Relaxed point defects in AlZn2NO2 (Pca21)

Each is one defect in a periodic cell, named by the atoms that it adds and removes. Nearby atoms may have rearranged, and its site needn't be the most stable one. Unless it was free, the lattice is the bulk crystal's, which may come from another functional.

One N vacancy (Al16N15O32Zn32, charge +3), loosely relaxed in r2SCAN:
95
Lattice="-10.9948 0 0 -5.4974 9.5997 0 -5.4974 0 -10.2444" pbc="T T T"
Zn -16.966 3.967 -10.24
Zn -14.225 5.635 -10.222
Zn -8.723 5.634 -10.218
N -6.049 0.675 -8.382
N -19.801 8.897 -8.402
N -14.281 8.916 -8.404
O -16.899 3.973 -8.253
O -11.436 3.962 -8.267
O -14.165 2.31 -8.229
O -8.611 2.261 -8.229
O -14.162 5.637 -8.239
O -8.665 5.614 -8.239
O -16.897 7.326 -8.239
O -11.38 7.313 -8.239
Al -7.771 0.736 -7.678
Zn -16.178 2.279 -7.669
Zn -7.744 4.015 -7.658
Zn -10.536 5.637 -7.673
Zn -18.851 7.314 -7.689
Zn -13.273 7.299 -7.717
Al -10.58 8.832 -7.702
Al -13.708 0.77 -7.567
Zn -13.3 4.004 -7.635
Zn -16.023 5.567 -7.649
Al -15.8 8.494 -7.561
Zn -10.314 2.666 -7.507
N -13.186 0.687 -5.854
N -7.69 0.682 -5.796
N -15.953 8.897 -5.824
N -10.443 8.923 -5.818
O -10.617 2.27 -5.658
O -13.339 3.994 -5.677
O -7.863 3.976 -5.693
O -16.091 5.635 -5.69
O -10.597 5.589 -5.707
O -13.37 7.33 -5.683
O -7.861 7.314 -5.673
O -5.108 2.27 -5.608
Zn -11.409 7.301 -5.178
Al -11.453 0.735 -5.147
Al -5.956 0.739 -5.09
Zn -14.132 2.301 -5.124
Zn -8.625 2.269 -5.102
Zn -5.984 4.002 -5.101
Zn -14.216 5.634 -5.07
Zn -8.729 5.619 -5.076
Zn -16.936 7.305 -5.084
Al -8.701 8.823 -5.137
Al -14.192 8.851 -5.121
Zn -11.49 3.999 -5.023
N -11.529 0.677 -3.292
N -14.293 8.892 -3.272
N -8.755 8.901 -3.29
N -6.024 0.693 -3.122
O -8.644 2.286 -3.096
O -3.086 2.272 -3.117
O -11.391 3.976 -3.082
O -5.919 4.02 -3.131
O -14.143 5.609 -3.108
O -8.652 5.623 -3.113
O -11.379 7.296 -3.143
O -5.877 7.323 -3.088
Zn -5.003 2.38 -2.726
Al -7.862 0.741 -2.617
Al -2.259 0.728 -2.589
Zn -10.604 2.256 -2.57
Zn -13.325 7.317 -2.582
Zn -7.814 7.315 -2.57
Al -10.472 8.764 -2.647
Al -16.031 8.855 -2.582
Zn -13.263 3.986 -2.499
Zn -7.791 3.987 -2.515
Zn -10.519 5.616 -2.508
Zn -5.017 5.639 -2.508
Al -5.938 0.765 -0.787
N -10.429 8.863 -0.755
N -7.737 0.701 -0.717
N -2.207 0.679 -0.718
N -15.953 8.921 -0.714
O -5.101 2.289 -0.572
O -10.627 2.266 -0.532
O -13.358 3.984 -0.533
O -7.862 3.985 -0.543
O -10.607 5.623 -0.538
O -5.104 5.613 -0.539
O -13.369 7.337 -0.534
O -7.866 7.325 -0.531
Zn -3.147 2.259 -0.054
Zn -11.436 7.329 -0.058
Zn -5.911 7.336 -0.062
Al -0.475 0.735 -0.023
Zn -8.69 2.29 -0.049
Zn -5.985 3.972 -0.01
Al -14.224 8.858 -0.043
Al -8.704 8.859 -0.048

One Zn vacancy (Al16N16O32Zn31, charge -1, atomic moments summing to 0.9 μB), relaxed in r2SCAN:
95
Lattice="-10.9948 0 0 -5.4974 9.5997 0 -5.4974 0 -10.2444" pbc="T T T"
Zn -16.931 3.966 -10.236
Zn -14.19 5.645 -10.213
Zn -8.752 5.574 -10.204
N -11.542 0.664 -8.412
N -6.039 0.694 -8.417
N -19.783 8.915 -8.4
N -14.288 8.92 -8.406
O -16.887 3.986 -8.252
O -14.131 2.262 -8.233
O -8.616 2.271 -8.243
O -14.155 5.639 -8.234
O -8.623 5.62 -8.229
O -16.872 7.322 -8.231
O -11.382 7.356 -8.217
Zn -10.597 2.274 -7.793
O -11.385 3.987 -7.815
Al -13.269 0.742 -7.717
Al -7.776 0.745 -7.726
Zn -16.073 2.268 -7.72
Zn -13.278 3.975 -7.703
Zn -7.779 3.961 -7.656
Zn -10.523 5.654 -7.685
Zn -18.822 7.339 -7.707
Zn -13.33 7.345 -7.704
Al -16.024 8.857 -7.718
Al -10.525 8.879 -7.715
Zn -16.025 5.63 -7.645
N -7.697 0.681 -5.851
N -13.2 0.684 -5.844
N -15.947 8.899 -5.845
N -10.448 8.932 -5.845
O -5.124 2.277 -5.678
O -13.402 3.987 -5.668
O -7.843 3.981 -5.682
O -16.106 5.62 -5.675
O -13.366 7.328 -5.658
O -7.86 7.334 -5.661
O -10.584 2.231 -5.648
O -10.561 5.684 -5.647
Zn -11.455 3.977 -5.288
Al -11.458 0.731 -5.165
Al -5.965 0.747 -5.155
Al -14.212 8.863 -5.159
Al -8.716 8.864 -5.156
Zn -14.16 2.263 -5.15
Zn -8.658 2.261 -5.15
Zn -5.968 3.968 -5.084
Zn -14.225 5.631 -5.074
Zn -8.704 5.626 -5.074
Zn -16.906 7.335 -5.133
Zn -11.409 7.359 -5.143
N -11.541 0.675 -3.287
N -6.037 0.687 -3.286
N -14.287 8.91 -3.283
N -8.791 8.91 -3.282
O -11.388 3.986 -3.212
O -8.612 2.273 -3.105
O -3.131 2.269 -3.109
O -5.897 3.979 -3.13
O -14.167 5.61 -3.098
O -8.617 5.607 -3.102
O -11.386 7.323 -3.096
O -5.873 7.314 -3.095
Al -7.773 0.736 -2.603
Al -2.283 0.74 -2.603
Zn -10.58 2.281 -2.64
Zn -13.244 3.965 -2.573
Zn -10.516 5.606 -2.57
Zn -13.341 7.324 -2.58
Zn -7.826 7.336 -2.591
Al -16.026 8.856 -2.606
Al -10.531 8.859 -2.597
Zn -5.097 2.274 -2.52
Zn -7.726 3.964 -2.445
Zn -5.049 5.582 -2.435
N -7.71 0.661 -0.728
N -2.207 0.689 -0.729
N -15.947 8.929 -0.728
N -10.461 8.883 -0.725
O -5.061 2.175 -0.57
O -10.612 2.265 -0.574
O -13.308 3.981 -0.582
O -8.012 3.987 -0.562
O -10.588 5.623 -0.579
O -5.07 5.733 -0.531
O -13.371 7.304 -0.533
O -7.867 7.353 -0.54
Zn -3.204 2.289 -0.06
Al -5.958 0.744 -0.042
Al -0.474 0.753 -0.045
Zn -8.632 2.264 -0.047
Zn -11.421 7.322 -0.038
Zn -5.923 7.347 -0.021
Al -14.209 8.841 -0.025
Al -8.727 8.877 -0.034

One Al vacancy (Al15N16O32Zn32, charge -3), relaxed in r2SCAN:
95
Lattice="-10.9948 0 0 -5.4974 9.5997 0 -5.4974 0 -10.2444" pbc="T T T"
Zn -16.907 3.949 -10.191
Zn -11.485 3.977 -10.2
Zn -8.705 5.607 -10.215
Zn -14.251 5.689 -10.198
N -6.039 0.684 -8.422
N -19.797 8.925 -8.414
N -14.27 8.908 -8.411
N -11.54 0.684 -8.173
O -14.136 2.296 -8.209
O -8.591 2.284 -8.231
O -16.878 3.985 -8.198
O -11.398 4.027 -8.211
O -14.141 5.612 -8.206
O -8.633 5.626 -8.222
O -16.876 7.316 -8.203
O -11.366 7.327 -8.201
Zn -10.588 2.252 -7.864
Al -13.257 0.75 -7.73
Al -7.779 0.735 -7.742
Zn -16.069 2.253 -7.73
Zn -7.773 3.972 -7.658
Zn -13.327 7.339 -7.73
Zn -18.819 7.37 -7.734
Al -16.028 8.885 -7.735
Al -10.522 8.871 -7.733
Zn -13.264 3.961 -7.63
Zn -16.022 5.645 -7.637
Zn -10.505 5.64 -7.635
N -7.702 0.672 -5.87
N -10.461 8.913 -5.867
N -13.249 0.695 -5.833
N -15.934 8.867 -5.834
O -10.607 2.295 -5.655
O -5.135 2.269 -5.685
O -7.852 3.996 -5.681
O -16.093 5.603 -5.654
O -10.587 5.609 -5.662
O -13.362 7.308 -5.685
O -7.875 7.321 -5.678
O -13.347 3.99 -5.649
Al -11.467 0.736 -5.249
Al -5.972 0.733 -5.166
Zn -8.674 2.252 -5.19
Zn -11.411 7.337 -5.179
Al -14.212 8.844 -5.171
Al -8.724 8.865 -5.177
Zn -14.177 2.259 -5.126
Zn -11.456 3.955 -5.06
Zn -5.975 3.95 -5.072
Zn -14.214 5.634 -5.056
Zn -8.712 5.634 -5.054
Zn -16.915 7.333 -5.129
N -11.53 0.677 -3.328
N -6.043 0.664 -3.316
N -14.287 8.892 -3.319
N -8.78 8.906 -3.332
O -8.626 2.286 -3.177
O -11.414 7.307 -3.182
O -3.124 2.263 -3.118
O -11.393 3.996 -3.086
O -5.938 3.977 -3.125
O -14.153 5.601 -3.084
O -8.672 5.622 -3.084
O -5.895 7.308 -3.095
Al -7.783 0.735 -2.592
Al -2.277 0.725 -2.629
Zn -10.564 2.242 -2.587
Zn -13.334 7.348 -2.566
Al -10.524 8.835 -2.598
Al -16.019 8.857 -2.614
Zn -13.288 3.934 -2.484
Zn -7.804 3.952 -2.5
Zn -5.053 5.594 -2.493
Zn -10.561 5.674 -2.452
Zn -7.872 7.358 -2.525
Zn -5.155 2.179 -2.449
N -10.287 8.645 -0.852
N -7.874 0.698 -0.817
N -2.181 0.669 -0.749
N -15.967 8.897 -0.739
O -4.896 2.637 -0.645
O -10.625 2.272 -0.549
O -13.266 4.006 -0.52
O -7.875 4.04 -0.528
O -10.623 5.616 -0.495
O -5.082 5.652 -0.527
O -13.394 7.323 -0.532
O -7.779 7.306 -0.495
Al -0.455 0.732 -0.06
Zn -3.158 2.236 -0.067
Al -8.72 8.847 -0.054
Al -14.204 8.912 -0.062
Zn -8.542 2.243 -0.025
Zn -5.873 7.346 -0.014
Zn -11.452 7.47 -0.009

One Al vacancy (Al15N16O32Zn32, charge -2, atomic moments summing to 0.7 μB), loosely relaxed in r2SCAN:
95
Lattice="-10.9948 0 0 -5.4974 9.5997 0 -5.4974 0 -10.2444" pbc="T T T"
Zn -16.908 3.948 -10.192
Zn -11.473 3.993 -10.2
Zn -8.703 5.585 -10.216
Zn -14.233 5.689 -10.206
N -6.04 0.682 -8.417
N -19.8 8.909 -8.394
N -14.279 8.914 -8.414
N -11.573 0.683 -8.216
O -14.145 2.284 -8.212
O -8.605 2.28 -8.226
O -16.882 3.979 -8.203
O -11.405 4.017 -8.211
O -14.142 5.613 -8.217
O -8.637 5.619 -8.225
O -16.879 7.311 -8.207
O -11.372 7.329 -8.209
Zn -10.591 2.254 -7.863
Al -16.031 8.871 -7.755
Al -13.292 0.744 -7.712
Al -7.782 0.737 -7.738
Zn -16.084 2.252 -7.71
Zn -7.775 3.967 -7.651
Zn -18.817 7.348 -7.714
Zn -13.333 7.342 -7.733
Al -10.533 8.865 -7.719
Zn -13.272 3.964 -7.633
Zn -16.02 5.636 -7.639
Zn -10.512 5.637 -7.639
N -7.7 0.679 -5.862
N -15.944 8.893 -5.853
N -10.461 8.916 -5.856
N -13.238 0.698 -5.831
O -10.612 2.287 -5.679
O -5.13 2.272 -5.674
O -13.35 3.989 -5.656
O -7.853 3.99 -5.672
O -16.095 5.614 -5.658
O -10.591 5.612 -5.667
O -13.371 7.32 -5.684
O -7.871 7.322 -5.672
Al -11.469 0.743 -5.219
Al -5.969 0.738 -5.157
Zn -8.678 2.255 -5.183
Zn -11.417 7.337 -5.178
Al -14.215 8.857 -5.174
Al -8.722 8.863 -5.172
Zn -14.176 2.265 -5.123
Zn -11.46 3.958 -5.074
Zn -5.972 3.959 -5.073
Zn -14.214 5.636 -5.066
Zn -8.715 5.633 -5.061
Zn -16.912 7.343 -5.137
N -11.527 0.684 -3.318
N -6.024 0.671 -3.299
N -14.283 8.904 -3.306
N -8.774 8.91 -3.327
O -11.41 7.311 -3.179
O -8.621 2.275 -3.139
O -3.119 2.266 -3.117
O -11.387 3.996 -3.099
O -5.922 3.977 -3.124
O -14.148 5.607 -3.094
O -8.663 5.621 -3.091
O -5.883 7.319 -3.1
Al -7.754 0.733 -2.631
Al -2.278 0.729 -2.621
Zn -10.574 2.258 -2.594
Zn -13.329 7.341 -2.574
Al -10.513 8.83 -2.591
Al -16.019 8.862 -2.616
Zn -5.126 2.199 -2.451
Zn -13.282 3.943 -2.5
Zn -7.785 3.965 -2.51
Zn -5.046 5.601 -2.504
Zn -10.552 5.671 -2.471
Zn -7.858 7.354 -2.547
N -7.911 0.686 -0.793
N -10.323 8.682 -0.831
N -2.177 0.672 -0.745
N -15.937 8.922 -0.739
O -4.928 2.599 -0.618
O -10.592 2.264 -0.547
O -13.263 3.991 -0.534
O -7.866 4.027 -0.534
O -10.605 5.603 -0.511
O -5.079 5.665 -0.536
O -13.382 7.306 -0.532
O -7.778 7.32 -0.512
Al -0.458 0.738 -0.051
Zn -3.167 2.235 -0.066
Al -8.728 8.852 -0.06
Zn -8.586 2.28 -0.005
Zn -11.428 7.424 -0.017
Zn -5.876 7.357 -0.017
Al -14.211 8.835 -0.012

One interstitial O atom (Al16N16O33Zn32, charge -2), loosely relaxed in r2SCAN:
97
Lattice="-10.9948 0 0 -5.4974 9.5997 0 -5.4974 0 -10.2444" pbc="T T T"
Zn -11.492 3.951 -10.202
Zn -14.193 5.618 -10.224
Zn -16.898 7.309 -10.239
N -11.514 0.641 -8.433
N -6.009 0.762 -8.379
O -14.02 2.204 -8.36
O -17.093 4.055 -8.447
N -19.774 8.886 -8.403
N -14.267 8.936 -8.417
O -8.718 5.635 -8.272
O -14.059 5.699 -8.309
O -8.662 2.26 -8.25
O -11.453 3.976 -8.222
O -16.84 7.279 -8.209
O -11.373 7.365 -8.247
Al -13.253 0.722 -7.757
Al -7.766 0.755 -7.716
Zn -10.62 2.253 -7.734
Zn -16.051 2.411 -7.683
Zn -7.844 3.983 -7.687
Zn -10.589 5.634 -7.664
Zn -18.805 7.308 -7.729
Zn -13.322 7.365 -7.708
Al -16.006 8.835 -7.729
Al -10.519 8.892 -7.719
Zn -15.974 5.493 -7.58
Zn -13.371 3.969 -7.521
O -15.183 3.865 -6.688
N -13.219 0.732 -5.872
N -10.477 8.852 -5.85
N -15.965 8.962 -5.863
N -7.729 0.624 -5.848
O -10.545 2.263 -5.681
O -7.786 3.973 -5.705
O -10.478 5.635 -5.689
O -13.384 7.3 -5.661
O -7.883 7.39 -5.683
O -16.206 5.825 -5.518
O -5.209 2.087 -5.424
O -13.051 4.038 -5.438
Zn -14.218 2.396 -5.312
Al -11.478 0.779 -5.181
Zn -8.582 2.252 -5.18
Zn -5.795 3.957 -5.236
Zn -14.285 5.529 -5.179
Zn -11.426 7.272 -5.171
Al -14.251 8.827 -5.162
Al -8.744 8.91 -5.177
Al -6.025 0.607 -5.106
Zn -8.594 5.646 -5.127
Zn -16.969 7.479 -5.093
Zn -11.226 3.98 -5.015
N -11.546 0.69 -3.302
N -14.319 8.891 -3.284
N -8.803 8.924 -3.295
N -6.084 0.583 -3.236
O -5.874 3.964 -3.171
O -8.607 2.243 -3.126
O -3.143 2.259 -3.135
O -14.17 5.625 -3.141
O -8.599 5.618 -3.148
O -11.375 7.29 -3.115
O -11.317 3.973 -3.033
O -5.911 7.359 -3.04
Zn -5.1 2.22 -2.709
Zn -13.274 3.964 -2.679
Al -7.798 0.694 -2.587
Al -2.292 0.756 -2.618
Zn -10.552 2.231 -2.591
Zn -7.731 3.952 -2.59
Zn -5.054 5.622 -2.579
Zn -13.34 7.309 -2.616
Zn -7.851 7.357 -2.591
Al -10.53 8.818 -2.583
Al -16.042 8.874 -2.578
Zn -10.464 5.641 -2.541
N -7.71 0.652 -0.731
N -2.198 0.692 -0.731
O -13.404 3.981 -0.674
N -15.951 8.932 -0.707
N -10.444 8.884 -0.718
O -10.608 2.269 -0.575
O -5.141 2.258 -0.577
O -7.847 3.98 -0.624
O -10.568 5.634 -0.59
O -5.133 5.609 -0.572
O -13.364 7.315 -0.552
O -7.863 7.343 -0.566
Al -5.968 0.718 -0.06
Zn -8.645 2.26 -0.061
Zn -3.184 2.275 -0.075
Zn -11.51 3.985 -0.109
Al -0.463 0.764 -0.015
Zn -3.238 5.608 -0.008
Zn -5.916 7.339 -0.045
Al -14.214 8.847 -0.026
Al -8.707 8.866 -0.038

One interstitial O atom (Al16N16O33Zn32, charge -1, atomic moments summing to 0.9 μB), loosely relaxed in r2SCAN:
97
Lattice="-10.9948 0 0 -5.4974 9.5997 0 -5.4974 0 -10.2444" pbc="T T T"
Zn -11.483 3.955 -10.218
Zn -14.189 5.627 -10.24
Zn -8.73 5.619 -10.24
N -11.518 0.646 -8.437
N -6.005 0.745 -8.385
O -14.039 2.194 -8.366
N -19.772 8.88 -8.412
N -14.266 8.932 -8.423
O -17.009 4.012 -8.316
O -8.68 5.614 -8.26
O -14.06 5.691 -8.311
O -11.365 7.351 -8.256
O -8.649 2.266 -8.243
O -11.431 3.972 -8.236
O -16.84 7.286 -8.217
Al -13.255 0.711 -7.761
Al -7.765 0.751 -7.724
Zn -10.605 2.243 -7.742
Zn -16.021 2.345 -7.663
Zn -7.831 3.969 -7.65
Zn -10.561 5.635 -7.68
Zn -18.803 7.31 -7.728
Zn -13.309 7.367 -7.721
Al -16.004 8.841 -7.735
Al -10.514 8.876 -7.727
Zn -13.316 3.966 -7.61
Zn -15.947 5.556 -7.579
O -15.09 3.846 -6.716
N -7.737 0.638 -5.856
N -13.225 0.729 -5.875
N -15.971 8.949 -5.866
N -10.479 8.87 -5.856
O -10.578 2.269 -5.689
O -7.814 3.977 -5.675
O -10.522 5.625 -5.7
O -13.379 7.314 -5.67
O -7.888 7.376 -5.684
O -16.183 5.783 -5.555
O -5.237 2.135 -5.518
O -13.137 4.05 -5.528
Zn -14.222 2.349 -5.255
Al -11.483 0.767 -5.183
Zn -8.614 2.248 -5.17
Zn -5.858 3.976 -5.176
Zn -11.42 7.289 -5.169
Al -14.252 8.838 -5.168
Al -8.745 8.901 -5.181
Al -6.03 0.633 -5.127
Zn -14.267 5.602 -5.119
Zn -8.641 5.651 -5.116
Zn -16.97 7.451 -5.11
Zn -11.288 3.976 -5.048
N -6.074 0.612 -3.26
N -11.546 0.691 -3.306
N -14.313 8.893 -3.293
N -8.804 8.927 -3.303
O -5.877 3.972 -3.153
O -8.621 2.25 -3.122
O -3.145 2.271 -3.139
O -11.36 3.978 -3.079
O -14.156 5.617 -3.118
O -8.629 5.616 -3.137
O -11.376 7.296 -3.118
O -5.905 7.352 -3.063
Zn -5.103 2.23 -2.667
Al -7.795 0.703 -2.599
Al -2.291 0.752 -2.622
Zn -10.571 2.245 -2.595
Zn -13.28 3.961 -2.591
Zn -7.747 3.958 -2.584
Zn -5.048 5.631 -2.563
Zn -13.334 7.324 -2.604
Zn -7.853 7.355 -2.605
Al -10.531 8.829 -2.594
Al -16.038 8.875 -2.588
Zn -10.498 5.631 -2.52
N -7.704 0.652 -0.742
N -2.198 0.694 -0.739
N -15.951 8.934 -0.716
N -10.441 8.886 -0.728
O -10.614 2.279 -0.57
O -5.133 2.259 -0.575
O -13.37 3.978 -0.601
O -7.845 3.98 -0.615
O -10.583 5.611 -0.562
O -5.119 5.61 -0.568
O -13.359 7.314 -0.551
O -7.86 7.342 -0.576
Al -5.966 0.715 -0.065
Zn -8.646 2.253 -0.083
Zn -3.18 2.262 -0.057
Zn -5.914 7.343 -0.055
Al -0.464 0.762 -0.023
Zn -11.487 3.969 -0.013
Zn -11.398 7.314 -0.007
Al -14.212 8.847 -0.037
Al -8.705 8.866 -0.047

One interstitial N atom (Al16N17O32Zn32, charge +1, atomic moments summing to 1.4 μB), loosely relaxed in r2SCAN:
97
Lattice="-10.9948 0 0 -5.4974 9.5997 0 -5.4974 0 -10.2444" pbc="T T T"
Zn -8.527 2.296 -10.232
Zn -16.944 4.014 -10.201
Zn -11.45 3.993 -10.193
Zn -8.727 5.571 -10.176
Zn -14.239 5.713 -10.177
Al -11.17 0.871 -10.128
Zn -14.32 2.643 -10.06
N -6.025 0.684 -8.393
N -19.766 8.926 -8.425
N -14.272 8.919 -8.394
N -11.484 0.717 -8.329
O -8.594 2.282 -8.186
O -16.864 3.987 -8.231
O -11.389 3.993 -8.215
O -14.136 5.618 -8.213
O -8.635 5.623 -8.208
O -16.87 7.336 -8.23
O -11.357 7.327 -8.224
O -14.131 2.311 -8.126
Al -7.759 0.735 -7.696
Al -13.257 0.755 -7.708
Zn -16.102 2.263 -7.657
Zn -18.812 7.344 -7.688
Zn -13.308 7.335 -7.713
Al -16.008 8.849 -7.699
Al -10.515 8.862 -7.705
Zn -10.543 2.312 -7.639
Zn -13.243 4.011 -7.563
Zn -7.743 3.989 -7.628
Zn -16.017 5.642 -7.63
Zn -10.513 5.637 -7.618
N -13.198 0.673 -5.837
N -7.704 0.665 -5.812
N -15.969 8.89 -5.848
N -10.443 8.903 -5.841
O -7.833 3.991 -5.66
O -16.094 5.609 -5.662
O -13.348 7.297 -5.688
O -7.874 7.324 -5.659
O -10.613 2.273 -5.627
O -5.117 2.274 -5.641
O -13.331 3.977 -5.61
O -10.599 5.613 -5.647
Al -11.463 0.724 -5.152
Al -5.944 0.729 -5.167
Zn -8.661 2.28 -5.195
Al -14.236 8.804 -5.212
Zn -14.149 2.247 -5.135
Zn -5.958 3.967 -5.055
Zn -14.217 5.626 -5.069
Zn -8.716 5.63 -5.073
Zn -16.921 7.32 -5.138
Zn -11.405 7.336 -5.134
Al -8.714 8.859 -5.141
Zn -11.452 3.971 -5.03
N -14.336 8.818 -3.361
N -11.537 0.669 -3.277
N -6.038 0.688 -3.292
N -8.796 8.919 -3.266
O -8.636 2.261 -3.126
O -3.128 2.262 -3.093
O -11.379 3.975 -3.061
O -5.903 3.965 -3.082
O -14.152 5.592 -3.099
O -8.654 5.603 -3.104
O -11.381 7.34 -3.076
O -5.911 7.292 -3.104
Al -7.83 0.677 -2.895
Al -2.274 0.736 -2.584
Zn -10.582 2.241 -2.582
Zn -5.077 2.258 -2.571
Zn -13.333 7.303 -2.596
Zn -7.855 7.327 -2.598
Al -16.053 8.821 -2.617
Al -10.53 8.877 -2.581
Zn -13.274 3.954 -2.524
Zn -7.784 3.957 -2.521
Zn -10.524 5.639 -2.513
Zn -5.034 5.617 -2.515
N -7.958 0.366 -1.025
N -2.183 0.691 -0.708
N -16.01 8.859 -0.733
N -10.454 8.975 -0.698
O -10.599 2.273 -0.522
O -4.949 2.373 -0.512
O -13.292 4.002 -0.548
O -7.824 4.12 -0.548
O -5.088 5.627 -0.539
O -10.599 5.663 -0.536
O -13.371 7.253 -0.54
O -7.886 7.355 -0.55
N -7.432 1.342 -0.37
Al -0.454 0.724 -0.023
Zn -5.972 7.295 -0.017
Zn -11.42 7.382 -0.02
Al -14.35 8.642 -0.001
Al -8.695 8.879 -0.024

One interstitial N atom (Al16N17O32Zn32, charge +3), loosely relaxed in r2SCAN:
97
Lattice="-10.9948 0 0 -5.4974 9.5997 0 -5.4974 0 -10.2444" pbc="T T T"
Zn -16.961 3.963 -10.237
Zn -14.222 5.624 -10.215
Zn -8.725 5.638 -10.218
N -10.858 0.862 -8.823
N -6.052 0.669 -8.377
N -11.895 0.835 -8.365
N -19.821 8.896 -8.392
N -14.25 8.878 -8.39
O -16.887 3.964 -8.252
O -11.418 3.979 -8.269
O -14.213 2.315 -8.2
O -8.578 2.27 -8.221
O -14.15 5.62 -8.236
O -8.66 5.62 -8.24
O -16.888 7.307 -8.24
O -11.377 7.317 -8.237
Al -7.762 0.729 -7.666
Zn -16.182 2.266 -7.654
Zn -7.723 4.029 -7.672
Zn -16.01 5.552 -7.656
Zn -10.531 5.655 -7.675
Zn -18.85 7.324 -7.69
Zn -13.253 7.267 -7.704
Al -10.581 8.835 -7.691
Al -13.678 0.77 -7.565
Zn -13.288 3.985 -7.636
Al -15.768 8.438 -7.535
Zn -10.219 2.806 -7.415
N -13.216 0.68 -5.822
N -7.699 0.673 -5.779
N -15.958 8.889 -5.816
N -10.459 8.912 -5.802
O -13.348 3.987 -5.678
O -7.896 3.968 -5.71
O -16.101 5.634 -5.698
O -10.609 5.577 -5.708
O -13.383 7.317 -5.676
O -7.872 7.306 -5.672
O -10.627 2.27 -5.629
O -5.132 2.267 -5.578
Zn -11.424 7.288 -5.178
Al -11.47 0.727 -5.139
Al -5.966 0.726 -5.074
Zn -14.142 2.296 -5.126
Zn -8.634 2.258 -5.087
Zn -6.017 4.011 -5.125
Zn -14.231 5.62 -5.07
Zn -8.741 5.616 -5.076
Zn -16.948 7.302 -5.079
Al -14.204 8.839 -5.112
Al -8.711 8.817 -5.131
Zn -11.51 3.996 -5.008
N -11.535 0.668 -3.285
N -14.311 8.877 -3.269
N -8.754 8.887 -3.285
O -5.953 4.043 -3.159
N -6.031 0.691 -3.086
O -8.66 2.284 -3.094
O -3.079 2.27 -3.118
O -11.403 3.972 -3.072
O -14.153 5.598 -3.108
O -8.667 5.612 -3.115
O -11.396 7.279 -3.144
O -5.889 7.315 -3.084
Zn -4.995 2.426 -2.793
Al -10.467 8.731 -2.665
Al -7.901 0.732 -2.619
Al -2.266 0.72 -2.587
Zn -10.621 2.251 -2.564
Zn -13.343 7.307 -2.573
Zn -7.823 7.297 -2.567
Al -16.046 8.845 -2.575
Zn -13.27 3.984 -2.485
Zn -7.808 3.98 -2.505
Zn -10.527 5.605 -2.5
Zn -5.026 5.637 -2.51
Al -5.937 0.785 -0.95
N -10.427 8.865 -0.776
N -7.743 0.7 -0.737
N -2.216 0.674 -0.712
O -5.094 2.324 -0.689
N -15.958 8.919 -0.71
O -10.63 2.261 -0.529
O -13.355 3.987 -0.521
O -7.86 3.973 -0.534
O -10.606 5.625 -0.531
O -5.104 5.614 -0.542
O -13.37 7.34 -0.528
O -7.866 7.312 -0.53
Zn -3.156 2.262 -0.063
Zn -11.434 7.338 -0.059
Zn -5.911 7.334 -0.057
Al -0.481 0.732 -0.016
Zn -8.693 2.276 -0.029
Zn -5.976 3.966 -0.014
Al -8.703 8.843 -0.047
Al -14.228 8.863 -0.036

One interstitial N atom (Al16N17O32Zn32, charge -1), loosely relaxed in r2SCAN:
97
Lattice="-10.9948 0 0 -5.4974 9.5997 0 -5.4974 0 -10.2444" pbc="T T T"
Zn -14.143 2.263 -10.229
Zn -11.427 3.906 -10.173
Zn -16.953 3.987 -10.23
Zn -14.207 5.635 -10.194
Zn -8.721 5.655 -10.198
Zn -16.89 7.407 -10.243
N -11.776 1.573 -8.571
N -17.249 9.597 -8.549
N -6.107 0.688 -8.435
N -19.893 8.943 -8.427
N -14.292 8.894 -8.421
O -16.94 3.967 -8.256
O -14.309 2.309 -8.199
O -8.597 2.308 -8.242
O -11.38 4.191 -8.222
O -14.119 5.586 -8.222
O -8.634 5.684 -8.226
O -16.826 7.133 -8.202
O -11.417 7.369 -8.248
Al -13.302 0.777 -7.787
Zn -18.781 7.445 -7.775
Al -7.819 0.74 -7.738
Zn -16.186 2.25 -7.709
Zn -13.24 3.893 -7.688
Zn -7.793 4.032 -7.657
Zn -13.329 7.312 -7.726
Al -15.985 8.668 -7.694
Al -10.585 8.895 -7.737
Zn -10.467 2.519 -7.612
Zn -15.972 5.503 -7.615
Zn -10.493 5.765 -7.616
N -13.2 0.701 -5.891
N -7.72 0.694 -5.865
N -10.473 8.93 -5.864
N -15.941 8.901 -5.847
O -5.143 2.286 -5.658
O -13.333 3.993 -5.686
O -7.858 4.011 -5.678
O -13.365 7.331 -5.671
O -7.863 7.35 -5.695
O -10.588 2.303 -5.616
O -16.08 5.61 -5.64
O -10.586 5.648 -5.638
Al -11.466 0.748 -5.2
Al -5.985 0.745 -5.174
Zn -14.159 2.269 -5.201
Zn -16.92 7.331 -5.153
Al -14.21 8.866 -5.162
Al -8.72 8.885 -5.206
Zn -8.633 2.278 -5.139
Zn -11.47 4 -5.071
Zn -5.982 3.977 -5.077
Zn -14.196 5.629 -5.076
Zn -8.701 5.668 -5.077
Zn -11.415 7.364 -5.14
N -11.536 0.692 -3.32
N -6.057 0.69 -3.316
N -14.289 8.918 -3.301
N -8.789 8.931 -3.33
O -8.627 2.296 -3.12
O -3.116 2.288 -3.149
O -11.392 4.002 -3.097
O -5.906 4.003 -3.117
O -14.134 5.629 -3.1
O -8.637 5.626 -3.102
O -11.38 7.339 -3.111
O -5.886 7.329 -3.114
Al -2.279 0.749 -2.632
Al -7.788 0.751 -2.615
Zn -10.58 2.264 -2.598
Zn -5.082 2.265 -2.645
Zn -13.328 7.36 -2.568
Zn -7.844 7.364 -2.595
Al -16.028 8.871 -2.619
Al -10.523 8.884 -2.626
Zn -13.278 3.972 -2.517
Zn -7.772 3.976 -2.492
Zn -5.026 5.637 -2.514
Zn -10.521 5.655 -2.512
N -7.738 0.706 -0.773
N -2.21 0.693 -0.757
N -15.962 8.922 -0.753
N -10.439 8.951 -0.779
O -5.07 2.283 -0.667
O -10.628 2.283 -0.563
O -7.872 7.336 -0.555
O -13.348 4.005 -0.546
O -7.83 3.988 -0.527
O -10.59 5.644 -0.546
O -5.101 5.612 -0.549
O -13.359 7.35 -0.533
Al -0.481 0.746 -0.058
Zn -3.173 2.267 -0.061
Zn -5.908 7.342 -0.051
Al -8.731 8.876 -0.062
Al -6.004 0.77 -0.029
Al -14.221 8.894 -0.04
